Relaxed crystal structures

TaFeSb (F-43m), relaxed in r2SCAN+rVV10:
{"group": "F-43m", "cell": {"a": 5.897}, "sites": [["Ta", "4a", 0, 0, 0], ["Sb", "4b", 0.5, 0.5, 0.5], ["Fe", "4c", 0.25, 0.25, 0.25]]}

FeTa2Se6 (P-31m), relaxed in r2SCAN+rVV10:
{"group": "P-31m", "cell": {"a": 6.177, "c": 6.112}, "sites": [["Fe", "1a", 0, 0, 0], ["Ta", "2c", "1/3", "2/3", 0], ["Se", "6k", 0.3346, 0, 0.2539]]}

FeTa2Se6 (P63/mcm), relaxed in r2SCAN+rVV10:
{"group": "P6_3/mcm", "cell": {"a": 5.833, "c": 13.002}, "sites": [["Fe", "2a", 0, 0, 0.25], ["Ta", "4c", "1/3", "2/3", 0.25], ["Se", "12k", 0.3171, 0, 0.1264]]}

FeTa2Se6 (Cmcm), relaxed in r2SCAN+rVV10:
{"group": "Cmcm", "cell": {"a": 10.084, "b": 5.828, "c": 12.928}, "sites": [["Fe", "4c", 0, 0.336, 0.25], ["Ta", "8g", 0.333, 0.3371, 0.25], ["Se", "8f", 0, 0.653, 0.1261], ["Se", "16h", 0.1583, 0.1784, 0.1253]]}

NiTa2S5 (Cmcm), relaxed in r2SCAN+rVV10:
{"group": "Cmcm", "cell": {"a": 3.415, "b": 12.222, "c": 15.107}, "sites": [["Ta", "8f", 0, 0.2223, 0.1092], ["Ni", "4c", 0, 0.7003, 0.25], ["S", "8f", 0, 0.5862, 0.1368], ["S", "8f", 0, 0.1488, 0.9507], ["S", "4c", 0, 0.3196, 0.25]]}

FeNb2S6 (P63/mcm), relaxed in r2SCAN+rVV10:
{"group": "P6_3/mcm", "cell": {"a": 5.593, "c": 12.315}, "sites": [["Fe", "2a", 0, 0, 0.25], ["Nb", "4c", "1/3", "2/3", 0.25], ["S", "12k", 0.3144, 0, 0.1275]]}

Fe2TaAl (Fm-3m), relaxed in r2SCAN+rVV10:
{"group": "Fm-3m", "cell": {"a": 5.851}, "sites": [["Ta", "4a", 0, 0, 0], ["Al", "4b", 0.5, 0.5, 0.5], ["Fe", "8c", 0.25, 0.25, 0.25]]}

ScTaFe2 (Fm-3m), relaxed in r2SCAN+rVV10:
{"group": "Fm-3m", "cell": {"a": 6.083}, "sites": [["Ta", "4a", 0, 0, 0], ["Sc", "4b", 0.5, 0.5, 0.5], ["Fe", "8c", 0.25, 0.25, 0.25]]}
